Relaxed structures: amorphous SiO2/HfO2 with an oxide layer of 75% Po and 25% Sr

Each slab has the added oxide between SiO2 below and HfO2 above. Learned potentials melted, quenched and relaxed it. DFT then relaxed only its middle, for up to 12 steps.

A slab (Hf24O110Po6Si24Sr2), relaxed in r2SCAN:
166
Lattice="10.5 0 0 0 10.5 0 0 0 29" pbc="T T F"
O 4.651 5.591 5.027
O 7.371 4.934 5.054
O 6.246 7.569 5.241
O 1.428 1.684 5.302
O 9.384 2.866 5.296
O 2.756 3.813 5.263
Si 6.162 5.963 5.544
O 9.777 0.232 5.566
O 4.251 1.66 5.728
Si 3.29 5.213 5.845
Si 10.389 1.69 5.87
O 6.855 2.518 5.906
Si 8.045 3.649 5.883
O 2.093 6.323 5.857
O 6.211 10.37 5.867
Si 2.782 2.344 5.95
O 8.3 8.687 6.014
O 0.492 8.458 6.205
Si 6.706 8.83 6.187
Si 5.757 1.38 6.342
Si 9.676 9.382 6.45
Si 1.117 7.121 6.896
O 6.214 5.723 7.149
O 8.59 4.231 7.323
O 3.717 4.89 7.375
O 10.267 6.33 7.382
O 10.495 1.789 7.502
O 2.528 2.356 7.569
O 6.161 8.542 7.684
O 5.701 1.542 7.954
O 9.468 9.701 8.021
Si 9.78 4.975 8.148
O 0.676 4.146 8.186
Si 5.046 5.304 8.181
O 2.06 7.514 8.167
Si 1.121 2.605 8.343
O 5.494 4.004 9.044
Si 5.369 8.21 9.046
O 3.953 9.095 9.021
O 4.809 6.629 9.072
Si 5.319 2.39 9.319
Si 2.478 8.553 9.321
Si 10.191 9.52 9.431
O 1.307 9.67 9.356
O 9.37 5.402 9.664
O 3.827 2.188 9.918
O 1.221 2.33 9.926
O 9.824 8.049 10.02
O 6.178 8.504 10.345
O 9.621 0.136 10.383
O 6.291 1.929 10.539
Si 9.608 6.634 10.704
O 2.541 7.839 10.802
Po 2.658 3.592 10.904
O 9.063 2.356 11.509
O 0.516 6.29 11.537
Si 9.08 0.744 11.74
O 8.422 6.513 11.758
O 7.572 0.212 12.017
Si 6.357 1.32 12.037
Si 1.866 7.078 12.072
Sr 5.062 8.222 12.269
O 4.962 0.545 12.505
O 1.175 3.332 12.468
O 3.894 3.437 12.452
Po 9.735 3.941 12.472
O 5.927 5.734 12.549
O 2.974 6.131 12.719
O 10.046 0.298 12.971
Si 7.34 6.381 13.019
O 1.415 8.224 13.148
O 6.826 2.341 13.2
O 7.139 7.879 13.575
Hf 4.45 4.908 13.762
O 8.093 5.361 14.034
O 3.573 9.49 14.02
Si 4.464 0.402 14.082
O 9.605 3.21 14.309
Si 2.117 8.862 14.501
Po 0.231 1.362 14.66
Sr 9.116 8.773 14.66
O 3.45 1.437 14.755
O 5.845 0.294 14.916
O 5.051 6.497 14.937
O 5.254 3.475 14.964
Hf 7.031 2.019 15.164
O 10.326 6.488 15.191
O 1.002 9.834 15.154
O 8.862 0.879 15.38
O 2.925 4.652 15.364
O 2.474 7.705 15.552
Hf 8.739 5.354 15.986
Hf 1.535 6.014 16.017
Po 5.83 7.827 16.15
Hf 3.759 2.863 16.188
O 7.638 3.641 16.246
O 7.772 7.171 16.214
O 1.658 2.545 16.334
O 0.013 4.48 16.813
O 5.935 1.958 16.992
Si 0.794 3.233 17.507
O 4.564 4.127 17.849
O 5.218 6.753 17.763
O 7.103 9.964 17.763
O 1.39 6.64 17.88
O 4.356 9.498 17.916
O 3.526 1.698 18.044
O 8.046 5.247 18.021
O 10.454 1.989 18.145
Hf 6.652 3.676 18.118
Hf 5.528 0.618 18.52
O 1.694 3.918 18.716
Po 2.548 9.337 18.724
O 7.946 2.386 18.974
O 9.309 7.853 19.17
Hf 3.766 3.167 19.362
Hf 7.987 9.378 19.38
O 5.551 2.45 19.548
Hf 1.471 5.875 19.63
Hf 8.313 6.283 19.687
Hf 5.023 6.714 19.712
O 3.026 7.608 19.711
O 6.746 7.751 19.846
O 9.655 0.073 20.03
Po 9.567 2.102 20.009
O 6.388 5.165 20.06
O 3.296 5.118 20.197
O 10.076 5.25 20.183
O 6.497 10.44 20.216
O 3.132 10.478 20.183
O 4.775 1.24 21.847
O 8.284 1.243 21.845
O 1.281 6.49 21.85
O 4.779 6.491 21.85
O 8.282 6.494 21.847
O 1.281 1.242 21.853
O 1.279 3.968 22.043
O 4.776 3.97 22.039
O 8.278 3.972 22.04
O 1.281 9.217 22.041
O 4.777 9.219 22.045
O 8.281 9.223 22.041
Hf 3.028 5.089 22.334
Hf 6.528 5.088 22.333
Hf 10.028 5.088 22.333
Hf 3.029 10.338 22.339
Hf 6.529 10.337 22.332
Hf 10.032 10.339 22.334
Hf 1.278 2.504 23.435
Hf 4.777 2.503 23.428
Hf 8.278 2.502 23.428
Hf 1.279 7.753 23.433
Hf 4.779 7.752 23.433
Hf 8.28 7.755 23.429
O 3.03 1.215 23.807
O 6.53 1.213 23.798
O 10.029 1.214 23.805
O 3.028 6.463 23.805
O 6.53 6.464 23.802
O 10.029 6.465 23.801
O 3.029 3.656 23.861
O 6.526 3.653 23.854
O 10.026 3.655 23.858
O 3.027 8.905 23.865
O 6.529 8.905 23.858
O 10.029 8.906 23.859

A slab (Hf24O110Po6Si24Sr2), relaxed in r2SCAN:
166
Lattice="10.5 0 0 0 10.5 0 0 0 30" pbc="T T F"
O 0.847 8.879 5.417
O 0.932 1.259 5.633
O 0.265 6.257 5.744
O 2.784 7.264 5.76
Si 1.23 7.497 6.188
O 1.045 3.868 6.338
Si 0.783 10.255 6.268
O 8.918 4.305 6.406
O 5.348 8.243 6.37
O 4.71 5.647 6.497
Si 4.135 7.156 6.616
Si 10.377 4.962 6.651
Si 1.398 2.364 6.762
O 9.794 10.191 6.865
O 8.168 1.87 6.988
O 2.973 2.084 7.064
O 4.761 0.127 7.154
O 6.418 3.913 7.184
O 2.071 10.156 7.287
Si 7.937 3.423 7.361
Si 5.804 9.42 7.438
O 7.31 9.97 7.369
Si 8.584 0.428 7.612
Si 3.33 0.616 7.693
Si 5.347 4.935 7.813
O 1.03 7.616 7.817
O 0.608 2.029 8.143
O 10.328 5.417 8.213
O 3.703 7.353 8.175
O 4.253 4.157 8.722
O 5.888 6.121 8.835
O 8.192 3.64 8.935
O 5.713 8.797 8.941
Si 0.256 6.779 8.982
O 9.165 0.664 9.134
Si 4.938 7.411 9.232
O 3.46 0.611 9.301
Si 10.448 1.545 9.536
O 1.454 6.177 9.924
O 9.756 7.634 9.909
Si 3.889 3.748 10.239
O 1.041 0.683 10.324
O 2.541 2.822 10.261
Si 2.555 1.203 10.509
O 10.017 2.787 10.503
Si 8.59 3.56 10.494
O 5.07 2.825 10.845
O 4.513 7.466 10.759
O 3.513 4.974 11.223
O 8.793 5.011 11.215
O 7.551 2.813 11.465
Si 10.002 7.88 11.509
Po 1.521 5.236 11.741
O 6.425 6.098 11.93
O 10.163 9.422 11.922
O 2.993 0.899 12.031
Si 6.097 2.343 11.991
Si 5.45 7.402 12.069
O 6.139 0.76 12.176
O 0.742 7.094 12.225
O 6.39 8.701 12.183
Si 7.966 5.882 12.342
O 8.719 7.31 12.352
Si 6.667 10.018 13.088
O 4.442 7.287 13.291
O 5.71 3.063 13.414
Si 2.288 1.009 13.513
O 8.203 10.279 13.527
O 2.385 5.561 13.599
O 1.307 2.301 13.651
O 8.03 5.193 13.793
O 1.528 10.126 13.891
Po 10.044 9.41 14.02
Si 3.51 6.475 14.304
O 5.715 9.88 14.379
O 3.526 1.215 14.591
Po 4.553 2.951 15.064
Po 10.357 2.616 15.315
O 4.415 5.477 15.258
O 10.042 0.479 15.425
Si 8.251 5.264 15.409
O 2.943 7.513 15.439
O 9.779 4.722 15.661
O 8.217 6.761 16.026
O 5.829 1.93 16.218
O 7.175 4.309 16.177
O 5.642 7.664 16.328
Po 5.665 9.728 16.401
O 0.231 8.824 16.507
O 7.634 9.838 16.52
O 1.29 2.587 16.695
O 8.814 2.034 16.953
O 2.384 5.222 17.018
Hf 3.912 6.509 17
Po 2.149 9.657 16.987
Sr 0.141 6.437 17.137
Hf 9.381 10.276 17.321
Hf 7.163 2.843 17.544
Hf 7.203 7.062 17.823
O 3.635 0.216 18.104
O 2.66 7.963 18.077
O 0.812 0.05 18.32
Hf 2.123 3.721 18.273
O 5.487 5.802 18.254
O 4.203 3.254 18.409
O 8.511 5.611 18.415
O 8.937 8.456 18.359
O 5.986 8.714 18.472
O 6.255 1.331 18.929
O 0.345 4.42 18.889
O 9.074 0.838 19.191
O 7.676 3.353 19.544
Hf 4.22 1.392 19.591
O 2.864 5.165 19.634
O 2.191 2.03 19.715
Hf 4.713 4.773 19.902
Hf 9.268 4.715 19.99
Hf 0.439 1.149 20.099
O 7.357 7.186 20.104
Hf 8.945 8.37 20.34
Hf 7.626 1.375 20.413
Hf 5.811 8.503 20.359
Sr 2.198 7.306 20.514
O 10.074 6.62 20.743
O 7.442 9.821 20.701
O 9.947 2.796 20.821
O 4.992 2.979 20.845
O 4.768 6.708 20.8
O 4.7 10.166 20.777
O 10.438 9.848 20.87
O 3.453 1.285 22.46
O 8.7 1.283 22.457
O 3.448 4.777 22.462
O 8.698 4.777 22.464
O 3.452 8.275 22.464
O 8.7 8.274 22.462
O 0.726 1.279 22.657
O 5.977 1.278 22.652
O 0.723 4.778 22.666
O 5.975 4.777 22.66
O 0.726 8.276 22.66
O 5.976 8.277 22.657
Hf 4.86 3.027 22.945
Hf 10.111 3.027 22.949
Hf 4.861 6.525 22.946
Hf 4.864 10.028 22.946
Hf 10.114 10.028 22.944
Hf 10.111 6.527 22.952
Hf 2.198 1.278 24.044
Hf 7.448 1.278 24.041
Hf 2.197 4.776 24.049
Hf 7.446 4.776 24.047
Hf 2.197 8.276 24.047
Hf 7.446 8.276 24.045
O 3.489 3.027 24.419
O 8.74 3.026 24.421
O 3.488 6.526 24.417
O 8.738 6.527 24.422
O 3.491 10.03 24.416
O 8.74 10.03 24.411
O 1.048 3.026 24.476
O 6.298 3.026 24.47
O 1.048 6.529 24.48
O 6.298 6.528 24.473
O 1.051 10.028 24.47
O 6.301 10.029 24.47
